Relaxed structures from a DFT study of an adlayer of CO on Si-terminated C49-TiSi2(021) (axes a < c < b)

They can include metastable forms and reference structures, such as a clean host or a free molecule. Learned potentials proposed many of the starting structures, and made any amorphous part.

A slab (C8O8Si60Ti30), relaxed in rev-vdW-DF2 with the first 50 atoms held:
106
Lattice="11.7086 0 0 -1.6479 11.592 0 0 0 25" pbc="T T F"
Si 1.822 2.099 6
Si 10.859 4.418 6
Si 8.188 6.736 6
Si 5.517 9.055 6
Si 2.845 11.373 6
Si 8.806 2.053 6.371
Si 6.135 4.371 6.371
Si 3.464 6.689 6.371
Si 0.793 9.008 6.371
Si 9.83 11.326 6.371
Ti 7.108 0.096 7.026
Ti 4.437 2.414 7.026
Ti 1.766 4.732 7.026
Ti -0.906 7.051 7.026
Ti 8.132 9.369 7.026
Ti 11.299 2.226 7.299
Ti 8.627 4.544 7.299
Ti 5.956 6.863 7.299
Ti 3.285 9.181 7.299
Ti 0.614 11.499 7.299
Si 9.6 0.269 7.954
Si 6.929 2.587 7.954
Si 4.258 4.906 7.954
Si 1.586 7.224 7.954
Si -1.085 9.543 7.954
Si 4.876 0.222 8.325
Si 2.205 2.541 8.325
Si -0.466 4.859 8.325
Si 8.571 7.177 8.325
Si 5.9 9.496 8.325
Si 0.732 0.844 9.162
Si 9.77 3.162 9.162
Si 7.098 5.481 9.162
Si 4.427 7.799 9.162
Si 1.756 10.117 9.162
Si 7.717 0.797 9.533
Si 5.045 3.115 9.533
Si 2.374 5.434 9.533
Si -0.297 7.752 9.533
Si 8.74 10.07 9.533
Ti 3.347 1.158 10.188
Ti 0.676 3.477 10.188
Ti 9.713 5.795 10.188
Ti 7.042 8.114 10.188
Ti 4.371 10.432 10.188
Ti 10.209 0.97 10.46
Ti 7.538 3.289 10.46
Ti 4.866 5.607 10.46
Ti 2.195 7.926 10.46
Ti -0.476 10.244 10.46
Si 5.843 1.328 11.097
Si 3.178 3.643 11.101
Si 0.488 5.977 11.101
Si 9.53 8.29 11.098
Si 6.866 10.61 11.093
Si 1.133 1.306 11.547
Si 10.172 3.623 11.547
Si 7.51 5.929 11.528
Si 4.823 8.255 11.506
Si 2.143 10.587 11.528
Si 8.7 1.927 12.341
Si 6.035 4.239 12.345
Si 3.351 6.558 12.337
Si 0.676 8.889 12.345
Si 9.721 11.203 12.342
Si 1.282 4.175 12.72
Si 7.62 8.806 12.728
Si 4.975 11.102 12.728
Si 3.965 1.822 12.757
Si 10.285 6.5 12.757
Ti 5.914 6.818 13.355
Ti 3.248 9.132 13.356
Ti 11.272 2.194 13.527
Ti 8.603 4.507 13.524
Ti 0.581 11.469 13.525
Ti 6.456 2.035 13.637
Ti 10.145 8.995 13.637
Ti 7.472 11.307 13.637
Ti 3.788 4.368 13.659
Ti 1.123 6.682 13.659
Si 2.126 2.451 14.217
Si -0.542 4.768 14.218
Si 4.841 0.034 14.259
Si 8.39 7.115 14.258
Si 5.774 9.35 14.252
Si 8.855 2.106 14.665
Si 6.198 4.481 14.666
Si 3.568 6.806 14.656
Si 0.895 9.084 14.666
Si 9.877 11.379 14.666
C 2.398 0.073 15.59
C -0.279 2.376 15.593
C 8.773 4.704 15.59
C 6.302 1.95 15.71
C 3.645 4.245 15.731
C 1.042 6.509 15.731
C 10.094 8.813 15.709
C 7.34 11.148 15.707
O 2.496 0.199 16.742
O -0.183 2.486 16.747
O 8.883 4.819 16.741
O 6.219 1.898 16.865
O 3.564 4.166 16.884
O 0.989 6.408 16.884
O 10.062 8.712 16.864
O 7.272 11.065 16.862

A slab (C8O8Si60Ti30), relaxed in rev-vdW-DF2 with the first 50 atoms held:
106
Lattice="11.7086 0 0 -1.6479 11.592 0 0 0 25" pbc="T T F"
Si 1.822 2.099 6
Si 10.859 4.418 6
Si 8.188 6.736 6
Si 5.517 9.055 6
Si 2.845 11.373 6
Si 8.806 2.053 6.371
Si 6.135 4.371 6.371
Si 3.464 6.689 6.371
Si 0.793 9.008 6.371
Si 9.83 11.326 6.371
Ti 7.108 0.096 7.026
Ti 4.437 2.414 7.026
Ti 1.766 4.732 7.026
Ti -0.906 7.051 7.026
Ti 8.132 9.369 7.026
Ti 11.299 2.226 7.299
Ti 8.627 4.544 7.299
Ti 5.956 6.863 7.299
Ti 3.285 9.181 7.299
Ti 0.614 11.499 7.299
Si 9.6 0.269 7.954
Si 6.929 2.587 7.954
Si 4.258 4.906 7.954
Si 1.586 7.224 7.954
Si -1.085 9.543 7.954
Si 4.876 0.222 8.325
Si 2.205 2.541 8.325
Si -0.466 4.859 8.325
Si 8.571 7.177 8.325
Si 5.9 9.496 8.325
Si 0.732 0.844 9.162
Si 9.77 3.162 9.162
Si 7.098 5.481 9.162
Si 4.427 7.799 9.162
Si 1.756 10.117 9.162
Si 7.717 0.797 9.533
Si 5.045 3.115 9.533
Si 2.374 5.434 9.533
Si -0.297 7.752 9.533
Si 8.74 10.07 9.533
Ti 3.347 1.158 10.188
Ti 0.676 3.477 10.188
Ti 9.713 5.795 10.188
Ti 7.042 8.114 10.188
Ti 4.371 10.432 10.188
Ti 10.209 0.97 10.46
Ti 7.538 3.289 10.46
Ti 4.866 5.607 10.46
Ti 2.195 7.926 10.46
Ti -0.476 10.244 10.46
Si 5.848 1.336 11.092
Si 3.153 3.661 11.103
Si 0.51 5.955 11.103
Si 9.537 8.296 11.092
Si 6.856 10.598 11.108
Si 1.123 1.311 11.528
Si 10.177 3.615 11.528
Si 7.49 5.951 11.528
Si 4.826 8.258 11.545
Si 2.166 10.571 11.528
Si 8.703 1.924 12.344
Si 6.024 4.256 12.345
Si 3.354 6.563 12.34
Si 0.695 8.882 12.345
Si 9.717 11.206 12.344
Si 3.952 1.853 12.692
Si 10.316 6.492 12.692
Si 1.261 4.151 12.799
Si 7.665 8.78 12.752
Si 4.942 11.143 12.752
Ti 8.593 4.505 13.366
Ti 0.579 11.46 13.366
Ti 11.267 2.19 13.52
Ti 5.928 6.837 13.523
Ti 3.264 9.15 13.523
Ti 6.448 2.048 13.641
Ti 3.795 4.351 13.636
Ti 1.102 6.688 13.636
Ti 10.158 8.991 13.641
Ti 7.482 11.319 13.648
Si 5.824 9.408 14.205
Si 4.701 0.168 14.255
Si 2.175 2.352 14.251
Si -0.648 4.802 14.251
Si 8.542 6.996 14.255
Si 8.857 2.168 14.664
Si 6.246 4.451 14.67
Si 3.509 6.741 14.659
Si 0.856 9.128 14.67
Si 9.937 11.392 14.664
C -0.274 2.382 15.588
C 6.104 7.037 15.588
C 3.437 9.351 15.588
C 6.304 1.875 15.71
C 3.714 4.211 15.71
C 0.977 6.587 15.71
C 10.007 8.823 15.71
C 7.425 11.252 15.726
O -0.168 2.504 16.738
O 6.2 7.164 16.739
O 3.55 9.464 16.74
O 6.233 1.78 16.863
O 3.658 4.138 16.866
O 0.914 6.521 16.867
O 9.924 8.74 16.863
O 7.378 11.197 16.883

A slab (C8O8Si60Ti30), relaxed in rev-vdW-DF2 with the first 50 atoms held:
106
Lattice="11.7086 0 0 -1.6479 11.592 0 0 0 25" pbc="T T F"
Si 1.822 2.099 6
Si 10.859 4.418 6
Si 8.188 6.736 6
Si 5.517 9.055 6
Si 2.845 11.373 6
Si 8.806 2.053 6.371
Si 6.135 4.371 6.371
Si 3.464 6.689 6.371
Si 0.793 9.008 6.371
Si 9.83 11.326 6.371
Ti 7.108 0.096 7.026
Ti 4.437 2.414 7.026
Ti 1.766 4.732 7.026
Ti -0.906 7.051 7.026
Ti 8.132 9.369 7.026
Ti 11.299 2.226 7.299
Ti 8.627 4.544 7.299
Ti 5.956 6.863 7.299
Ti 3.285 9.181 7.299
Ti 0.614 11.499 7.299
Si 9.6 0.269 7.954
Si 6.929 2.587 7.954
Si 4.258 4.906 7.954
Si 1.586 7.224 7.954
Si -1.085 9.543 7.954
Si 4.876 0.222 8.325
Si 2.205 2.541 8.325
Si -0.466 4.859 8.325
Si 8.571 7.177 8.325
Si 5.9 9.496 8.325
Si 0.732 0.844 9.162
Si 9.77 3.162 9.162
Si 7.098 5.481 9.162
Si 4.427 7.799 9.162
Si 1.756 10.117 9.162
Si 7.717 0.797 9.533
Si 5.045 3.115 9.533
Si 2.374 5.434 9.533
Si -0.297 7.752 9.533
Si 8.74 10.07 9.533
Ti 3.347 1.158 10.188
Ti 0.676 3.477 10.188
Ti 9.713 5.795 10.188
Ti 7.042 8.114 10.188
Ti 4.371 10.432 10.188
Ti 10.209 0.97 10.46
Ti 7.538 3.289 10.46
Ti 4.866 5.607 10.46
Ti 2.195 7.926 10.46
Ti -0.476 10.244 10.46
Si 5.83 1.336 11.104
Si 3.173 3.642 11.104
Si 0.506 5.963 11.097
Si 9.538 8.291 11.086
Si 6.856 10.614 11.097
Si 10.172 3.626 11.543
Si 7.508 5.953 11.536
Si 4.83 8.263 11.543
Si 1.137 1.313 11.552
Si 2.163 10.584 11.552
Si 8.711 1.932 12.348
Si 6.047 4.269 12.334
Si 3.358 6.578 12.348
Si 0.687 8.883 12.341
Si 9.722 11.204 12.341
Si 3.92 1.818 12.746
Si 1.278 4.131 12.728
Si 10.309 6.483 12.709
Si 7.64 8.801 12.709
Si 4.934 11.121 12.728
Ti 11.236 2.183 13.521
Ti 8.578 4.515 13.511
Ti 5.935 6.81 13.511
Ti 3.252 9.113 13.521
Ti 0.572 11.451 13.512
Ti 6.432 2.035 13.568
Ti 3.781 4.336 13.568
Ti 10.137 8.982 13.642
Ti 1.095 6.652 13.652
Ti 7.456 11.294 13.651
Si -0.571 4.75 14.2
Si 8.482 7.075 14.209
Si 5.806 9.377 14.2
Si 4.833 0.164 14.33
Si 2.153 2.489 14.33
Si 8.78 2.109 14.676
Si 6.151 4.388 14.669
Si 3.524 6.671 14.676
Si 0.838 9.051 14.661
Si 9.866 11.377 14.661
C 2.351 0.011 15.584
C 11.321 2.355 15.591
C 8.695 4.693 15.577
C 6.095 6.951 15.577
C 3.41 9.221 15.591
C 0.955 6.486 15.725
C 10.012 8.836 15.713
C 7.312 11.13 15.725
O 2.429 0.1 16.741
O -0.319 2.461 16.748
O 8.787 4.806 16.731
O 6.194 7.057 16.731
O 3.506 9.304 16.747
O 0.871 6.402 16.877
O 9.94 8.752 16.867
O 7.242 11.034 16.877

A slab (C8O8Si60Ti30), relaxed in rev-vdW-DF2 with the first 50 atoms held:
106
Lattice="11.7086 0 0 -1.6479 11.592 0 0 0 25" pbc="T T F"
Si 1.822 2.099 6
Si 10.859 4.418 6
Si 8.188 6.736 6
Si 5.517 9.055 6
Si 2.845 11.373 6
Si 8.806 2.053 6.371
Si 6.135 4.371 6.371
Si 3.464 6.689 6.371
Si 0.793 9.008 6.371
Si 9.83 11.326 6.371
Ti 7.108 0.096 7.026
Ti 4.437 2.414 7.026
Ti 1.766 4.732 7.026
Ti -0.906 7.051 7.026
Ti 8.132 9.369 7.026
Ti 11.299 2.226 7.299
Ti 8.627 4.544 7.299
Ti 5.956 6.863 7.299
Ti 3.285 9.181 7.299
Ti 0.614 11.499 7.299
Si 9.6 0.269 7.954
Si 6.929 2.587 7.954
Si 4.258 4.906 7.954
Si 1.586 7.224 7.954
Si -1.085 9.543 7.954
Si 4.876 0.222 8.325
Si 2.205 2.541 8.325
Si -0.466 4.859 8.325
Si 8.571 7.177 8.325
Si 5.9 9.496 8.325
Si 0.732 0.844 9.162
Si 9.77 3.162 9.162
Si 7.098 5.481 9.162
Si 4.427 7.799 9.162
Si 1.756 10.117 9.162
Si 7.717 0.797 9.533
Si 5.045 3.115 9.533
Si 2.374 5.434 9.533
Si -0.297 7.752 9.533
Si 8.74 10.07 9.533
Ti 3.347 1.158 10.188
Ti 0.676 3.477 10.188
Ti 9.713 5.795 10.188
Ti 7.042 8.114 10.188
Ti 4.371 10.432 10.188
Ti 10.209 0.97 10.46
Ti 7.538 3.289 10.46
Ti 4.866 5.607 10.46
Ti 2.195 7.926 10.46
Ti -0.476 10.244 10.46
Si 5.845 1.338 11.089
Si 3.156 3.658 11.1
Si 0.498 5.972 11.101
Si 9.533 8.291 11.098
Si 6.873 10.59 11.106
Si 1.136 1.308 11.543
Si 10.179 3.612 11.533
Si 7.493 5.955 11.527
Si 4.822 8.26 11.546
Si 2.162 10.585 11.541
Si 8.706 1.919 12.346
Si 6.026 4.256 12.347
Si 3.35 6.563 12.341
Si 0.705 8.89 12.346
Si 9.725 11.214 12.346
Si 3.956 1.856 12.712
Si 10.29 6.482 12.704
Si 4.964 11.128 12.712
Si 1.238 4.168 12.754
Si 7.662 8.755 12.762
Ti 8.578 4.5 13.359
Ti 11.276 2.158 13.527
Ti 5.919 6.83 13.503
Ti 3.233 9.151 13.528
Ti 0.592 11.474 13.51
Ti 6.452 2.039 13.647
Ti 3.79 4.353 13.647
Ti 1.087 6.662 13.636
Ti 10.153 8.985 13.567
Ti 7.461 11.302 13.652
Si 4.792 0.134 14.219
Si 2.13 2.44 14.212
Si -0.659 4.775 14.245
Si 5.801 9.394 14.196
Si 8.587 7.046 14.346
Si 8.863 2.165 14.664
Si 6.255 4.453 14.668
Si 3.502 6.747 14.658
Si 0.791 9.067 14.681
Si 9.889 11.312 14.677
C 2.382 0.052 15.578
C -0.271 2.287 15.596
C 6.078 7.038 15.57
C 3.348 9.327 15.595
C 6.31 1.89 15.719
C 3.725 4.213 15.722
C 0.97 6.464 15.709
C 7.287 11.236 15.727
O 2.472 0.161 16.733
O -0.169 2.387 16.749
O 6.163 7.163 16.723
O 3.44 9.435 16.75
O 6.231 1.803 16.871
O 3.675 4.131 16.877
O 0.922 6.357 16.862
O 7.189 11.191 16.881

A slab (C10O10Si60Ti30), relaxed in rev-vdW-DF2 with the first 50 atoms held:
110
Lattice="11.7086 0 0 -1.6479 11.592 0 0 0 25" pbc="T T F"
Si 1.822 2.099 6
Si 10.859 4.418 6
Si 8.188 6.736 6
Si 5.517 9.055 6
Si 2.845 11.373 6
Si 8.806 2.053 6.371
Si 6.135 4.371 6.371
Si 3.464 6.689 6.371
Si 0.793 9.008 6.371
Si 9.83 11.326 6.371
Ti 7.108 0.096 7.026
Ti 4.437 2.414 7.026
Ti 1.766 4.732 7.026
Ti -0.906 7.051 7.026
Ti 8.132 9.369 7.026
Ti 11.299 2.226 7.299
Ti 8.627 4.544 7.299
Ti 5.956 6.863 7.299
Ti 3.285 9.181 7.299
Ti 0.614 11.499 7.299
Si 9.6 0.269 7.954
Si 6.929 2.587 7.954
Si 4.258 4.906 7.954
Si 1.586 7.224 7.954
Si -1.085 9.543 7.954
Si 4.876 0.222 8.325
Si 2.205 2.541 8.325
Si -0.466 4.859 8.325
Si 8.571 7.177 8.325
Si 5.9 9.496 8.325
Si 0.732 0.844 9.162
Si 9.77 3.162 9.162
Si 7.098 5.481 9.162
Si 4.427 7.799 9.162
Si 1.756 10.117 9.162
Si 7.717 0.797 9.533
Si 5.045 3.115 9.533
Si 2.374 5.434 9.533
Si -0.297 7.752 9.533
Si 8.74 10.07 9.533
Ti 3.347 1.158 10.188
Ti 0.676 3.477 10.188
Ti 9.713 5.795 10.188
Ti 7.042 8.114 10.188
Ti 4.371 10.432 10.188
Ti 10.209 0.97 10.46
Ti 7.538 3.289 10.46
Ti 4.866 5.607 10.46
Ti 2.195 7.926 10.46
Ti -0.476 10.244 10.46
Si 5.84 1.332 11.088
Si 3.168 3.651 11.087
Si 0.497 5.969 11.088
Si 9.535 8.287 11.087
Si 6.863 10.606 11.088
Si 1.13 1.302 11.546
Si 10.167 3.62 11.546
Si 7.496 5.939 11.546
Si 4.825 8.257 11.546
Si 2.154 10.575 11.546
Si 8.695 1.923 12.348
Si 6.023 4.242 12.348
Si 3.352 6.56 12.348
Si 0.681 8.879 12.348
Si 9.718 11.197 12.348
Si 3.941 1.843 12.714
Si 1.27 4.161 12.715
Si 10.307 6.479 12.715
Si 7.637 8.797 12.714
Si 4.965 11.116 12.715
Ti 11.264 2.185 13.524
Ti 8.592 4.503 13.524
Ti 5.921 6.822 13.524
Ti 3.251 9.141 13.523
Ti 0.579 11.459 13.523
Ti 6.443 2.026 13.647
Ti 3.771 4.345 13.647
Ti 1.1 6.663 13.647
Ti 10.138 8.982 13.647
Ti 7.466 11.3 13.647
Si 4.785 0.118 14.213
Si 2.114 2.435 14.215
Si -0.558 4.754 14.214
Si 8.48 7.072 14.216
Si 5.81 9.39 14.214
Si 8.844 2.095 14.676
Si 6.173 4.414 14.675
Si 3.502 6.734 14.676
Si 0.833 9.051 14.676
Si 9.868 11.369 14.675
C 2.37 0.033 15.592
C -0.296 2.353 15.592
C 8.736 4.671 15.593
C 6.066 6.987 15.593
C 3.405 9.319 15.59
C 6.321 1.879 15.716
C 3.648 4.206 15.716
C 0.975 6.515 15.715
C 10.022 8.838 15.717
C 7.344 11.153 15.716
O 2.466 0.143 16.746
O -0.198 2.464 16.745
O 8.832 4.783 16.746
O 6.163 7.097 16.746
O 3.505 9.435 16.743
O 6.25 1.794 16.87
O 3.576 4.125 16.871
O 0.903 6.429 16.869
O 9.955 8.754 16.871
O 7.273 11.067 16.87

A slab (C10O10Si60Ti30), relaxed in rev-vdW-DF2 with the first 50 atoms held:
110
Lattice="11.7086 0 0 -1.6479 11.592 0 0 0 25" pbc="T T F"
Si 1.822 2.099 6
Si 10.859 4.418 6
Si 8.188 6.736 6
Si 5.517 9.055 6
Si 2.845 11.373 6
Si 8.806 2.053 6.371
Si 6.135 4.371 6.371
Si 3.464 6.689 6.371
Si 0.793 9.008 6.371
Si 9.83 11.326 6.371
Ti 7.108 0.096 7.026
Ti 4.437 2.414 7.026
Ti 1.766 4.732 7.026
Ti -0.906 7.051 7.026
Ti 8.132 9.369 7.026
Ti 11.299 2.226 7.299
Ti 8.627 4.544 7.299
Ti 5.956 6.863 7.299
Ti 3.285 9.181 7.299
Ti 0.614 11.499 7.299
Si 9.6 0.269 7.954
Si 6.929 2.587 7.954
Si 4.258 4.906 7.954
Si 1.586 7.224 7.954
Si -1.085 9.543 7.954
Si 4.876 0.222 8.325
Si 2.205 2.541 8.325
Si -0.466 4.859 8.325
Si 8.571 7.177 8.325
Si 5.9 9.496 8.325
Si 0.732 0.844 9.162
Si 9.77 3.162 9.162
Si 7.098 5.481 9.162
Si 4.427 7.799 9.162
Si 1.756 10.117 9.162
Si 7.717 0.797 9.533
Si 5.045 3.115 9.533
Si 2.374 5.434 9.533
Si -0.297 7.752 9.533
Si 8.74 10.07 9.533
Ti 3.347 1.158 10.188
Ti 0.676 3.477 10.188
Ti 9.713 5.795 10.188
Ti 7.042 8.114 10.188
Ti 4.371 10.432 10.188
Ti 10.209 0.97 10.46
Ti 7.538 3.289 10.46
Ti 4.866 5.607 10.46
Ti 2.195 7.926 10.46
Ti -0.476 10.244 10.46
Si 5.838 1.335 11.093
Si 3.178 3.636 11.098
Si 0.501 5.97 11.082
Si 9.517 8.295 11.095
Si 6.869 10.606 11.092
Si 1.124 1.296 11.543
Si 10.165 3.619 11.541
Si 7.493 5.935 11.542
Si 4.833 8.245 11.524
Si 2.13 10.573 11.534
Si 8.693 1.921 12.343
Si 6.018 4.24 12.345
Si 0.637 8.833 12.264
Si 3.36 6.56 12.361
Si 9.716 11.194 12.356
Si 3.956 1.825 12.75
Si 1.273 4.179 12.706
Si 10.306 6.485 12.708
Si 4.97 11.118 12.695
Si 7.607 8.814 12.756
Ti 3.249 9.138 13.36
Ti 11.27 2.2 13.521
Ti 8.592 4.506 13.517
Ti 5.934 6.824 13.516
Ti 0.569 11.476 13.536
Ti 6.445 2.024 13.645
Ti 1.094 6.704 13.636
Ti 3.77 4.367 13.66
Ti 10.182 8.98 13.658
Ti 7.464 11.311 13.65
Si 4.833 0.019 14.245
Si 2.113 2.451 14.202
Si -0.564 4.768 14.19
Si 8.488 7.074 14.201
Si 5.71 9.426 14.25
Si 8.852 2.109 14.669
Si 6.18 4.417 14.669
Si 3.519 6.827 14.687
Si 0.862 9.075 14.69
Si 9.878 11.38 14.68
C 2.344 0.276 15.56
C -0.304 2.394 15.587
C 8.742 4.688 15.583
C 6.092 7.003 15.585
C 6.315 1.864 15.714
C 3.668 4.275 15.737
C 0.945 6.3 15.659
C 9.945 8.815 15.708
C 7.321 11.168 15.721
C 1.342 9.136 16.495
O 2.446 0.456 16.71
O -0.209 2.512 16.74
O 8.842 4.804 16.736
O 6.199 7.114 16.737
O 0.893 6.109 16.806
O 6.24 1.784 16.869
O 3.603 4.203 16.892
O 9.838 8.728 16.862
O 7.246 11.086 16.875
O 1.692 9.114 17.584

A slab (C10O10Si60Ti30), relaxed in rev-vdW-DF2 with the first 50 atoms held:
110
Lattice="11.7086 0 0 -1.6479 11.592 0 0 0 25" pbc="T T F"
Si 1.822 2.099 6
Si 10.859 4.418 6
Si 8.188 6.736 6
Si 5.517 9.055 6
Si 2.845 11.373 6
Si 8.806 2.053 6.371
Si 6.135 4.371 6.371
Si 3.464 6.689 6.371
Si 0.793 9.008 6.371
Si 9.83 11.326 6.371
Ti 7.108 0.096 7.026
Ti 4.437 2.414 7.026
Ti 1.766 4.732 7.026
Ti -0.906 7.051 7.026
Ti 8.132 9.369 7.026
Ti 11.299 2.226 7.299
Ti 8.627 4.544 7.299
Ti 5.956 6.863 7.299
Ti 3.285 9.181 7.299
Ti 0.614 11.499 7.299
Si 9.6 0.269 7.954
Si 6.929 2.587 7.954
Si 4.258 4.906 7.954
Si 1.586 7.224 7.954
Si -1.085 9.543 7.954
Si 4.876 0.222 8.325
Si 2.205 2.541 8.325
Si -0.466 4.859 8.325
Si 8.571 7.177 8.325
Si 5.9 9.496 8.325
Si 0.732 0.844 9.162
Si 9.77 3.162 9.162
Si 7.098 5.481 9.162
Si 4.427 7.799 9.162
Si 1.756 10.117 9.162
Si 7.717 0.797 9.533
Si 5.045 3.115 9.533
Si 2.374 5.434 9.533
Si -0.297 7.752 9.533
Si 8.74 10.07 9.533
Ti 3.347 1.158 10.188
Ti 0.676 3.477 10.188
Ti 9.713 5.795 10.188
Ti 7.042 8.114 10.188
Ti 4.371 10.432 10.188
Ti 10.209 0.97 10.46
Ti 7.538 3.289 10.46
Ti 4.866 5.607 10.46
Ti 2.195 7.926 10.46
Ti -0.476 10.244 10.46
Si 5.826 1.335 11.095
Si 3.175 3.649 11.088
Si 0.498 5.97 11.085
Si 9.536 8.277 11.091
Si 6.864 10.611 11.086
Si 1.137 1.286 11.529
Si 10.154 3.622 11.523
Si 7.49 5.937 11.541
Si 4.82 8.257 11.546
Si 2.137 10.556 11.555
Si 8.688 1.924 12.346
Si 6.017 4.241 12.343
Si 0.634 8.824 12.276
Si 3.354 6.56 12.356
Si 9.723 11.191 12.359
Si 3.916 1.861 12.742
Si 1.274 4.168 12.681
Si 10.323 6.45 12.742
Si 7.645 8.809 12.7
Si 4.977 11.123 12.706
Ti 11.258 2.182 13.361
Ti 8.586 4.505 13.51
Ti 5.932 6.831 13.522
Ti 3.263 9.15 13.546
Ti 0.589 11.466 13.546
Ti 6.456 2.029 13.645
Ti 3.769 4.351 13.648
Ti 1.095 6.685 13.637
Ti 10.165 8.986 13.638
Ti 7.471 11.31 13.656
Si 4.795 0.127 14.202
Si 2.017 2.47 14.238
Si -0.521 4.663 14.219
Si 8.481 7.069 14.176
Si 5.82 9.394 14.202
Si 8.909 2.122 14.67
Si 6.175 4.42 14.666
Si 3.509 6.753 14.685
Si 0.836 9.049 14.726
Si 9.892 11.439 14.685
C 2.444 0.271 15.563
C 8.765 4.697 15.576
C 6.108 6.993 15.588
C 3.619 9.397 15.565
C 6.39 1.885 15.717
C 3.665 4.187 15.719
C 0.973 6.264 15.66
C 9.752 8.855 15.659
C 7.317 11.183 15.728
C 0.838 9.059 16.597
O 2.575 0.454 16.709
O 8.872 4.829 16.726
O 6.217 7.102 16.74
O 3.778 9.539 16.713
O 0.931 6.056 16.805
O 9.53 8.797 16.801
O 6.34 1.799 16.873
O 3.61 4.088 16.873
O 7.219 11.105 16.879
O 0.758 9.005 17.735

A slab (C13O13Si60Ti30), relaxed in rev-vdW-DF2 with the first 50 atoms held:
116
Lattice="11.7086 0 0 -1.6479 11.592 0 0 0 25" pbc="T T F"
Si 1.822 2.099 6
Si 10.859 4.418 6
Si 8.188 6.736 6
Si 5.517 9.055 6
Si 2.845 11.373 6
Si 8.806 2.053 6.371
Si 6.135 4.371 6.371
Si 3.464 6.689 6.371
Si 0.793 9.008 6.371
Si 9.83 11.326 6.371
Ti 7.108 0.096 7.026
Ti 4.437 2.414 7.026
Ti 1.766 4.732 7.026
Ti -0.906 7.051 7.026
Ti 8.132 9.369 7.026
Ti 11.299 2.226 7.299
Ti 8.627 4.544 7.299
Ti 5.956 6.863 7.299
Ti 3.285 9.181 7.299
Ti 0.614 11.499 7.299
Si 9.6 0.269 7.954
Si 6.929 2.587 7.954
Si 4.258 4.906 7.954
Si 1.586 7.224 7.954
Si -1.085 9.543 7.954
Si 4.876 0.222 8.325
Si 2.205 2.541 8.325
Si -0.466 4.859 8.325
Si 8.571 7.177 8.325
Si 5.9 9.496 8.325
Si 0.732 0.844 9.162
Si 9.77 3.162 9.162
Si 7.098 5.481 9.162
Si 4.427 7.799 9.162
Si 1.756 10.117 9.162
Si 7.717 0.797 9.533
Si 5.045 3.115 9.533
Si 2.374 5.434 9.533
Si -0.297 7.752 9.533
Si 8.74 10.07 9.533
Ti 3.347 1.158 10.188
Ti 0.676 3.477 10.188
Ti 9.713 5.795 10.188
Ti 7.042 8.114 10.188
Ti 4.371 10.432 10.188
Ti 10.209 0.97 10.46
Ti 7.538 3.289 10.46
Ti 4.866 5.607 10.46
Ti 2.195 7.926 10.46
Ti -0.476 10.244 10.46
Si 5.833 1.334 11.079
Si 3.168 3.651 11.086
Si 0.5 5.963 11.079
Si 9.534 8.282 11.071
Si 6.858 10.604 11.071
Si 7.484 5.92 11.537
Si 4.808 8.242 11.537
Si 1.1 1.268 11.553
Si 10.142 3.585 11.55
Si 2.122 10.546 11.55
Si 8.629 1.85 12.274
Si 0.617 8.803 12.274
Si 9.65 11.118 12.273
Si 6.013 4.231 12.365
Si 3.342 6.548 12.365
Si 3.949 1.847 12.693
Si 1.273 4.169 12.693
Si 10.303 6.48 12.69
Si 7.638 8.801 12.684
Si 4.966 11.113 12.69
Ti 8.593 4.507 13.535
Ti 5.925 6.827 13.517
Ti 3.253 9.142 13.535
Ti 11.274 2.195 13.56
Ti 0.586 11.471 13.561
Ti 6.466 2.011 13.66
Ti 3.766 4.339 13.671
Ti 1.081 6.685 13.66
Ti 10.151 8.999 13.655
Ti 7.481 11.316 13.655
Si 8.457 7.057 14.146
Si 5.797 9.366 14.145
Si 4.786 0.103 14.175
Si 2.112 2.434 14.188
Si -0.571 4.753 14.176
Si 8.858 2.095 14.724
Si 6.186 4.414 14.7
Si 3.499 6.746 14.7
Si 0.828 9.065 14.724
Si 9.876 11.379 14.721
C 2.59 0.28 15.54
C -0.089 2.603 15.54
C 8.781 4.899 15.554
C 6.076 7 15.582
C 9.772 8.556 15.637
C 3.617 9.384 15.553
C 7.098 10.875 15.636
C 6.069 1.829 15.682
C 3.65 4.206 15.742
C 0.956 6.267 15.682
C 8.865 2.102 16.595
C 0.838 9.074 16.595
C 9.878 11.38 16.589
O 2.757 0.472 16.686
O 0.077 2.795 16.686
O 8.9 5.089 16.701
O 6.185 7.127 16.733
O 3.789 9.53 16.7
O 5.858 1.75 16.824
O 0.908 6.047 16.824
O 9.605 8.358 16.777
O 6.927 10.679 16.776
O 3.571 4.115 16.895
O 8.783 2.037 17.733
O 0.791 8.986 17.733
O 9.819 11.309 17.729
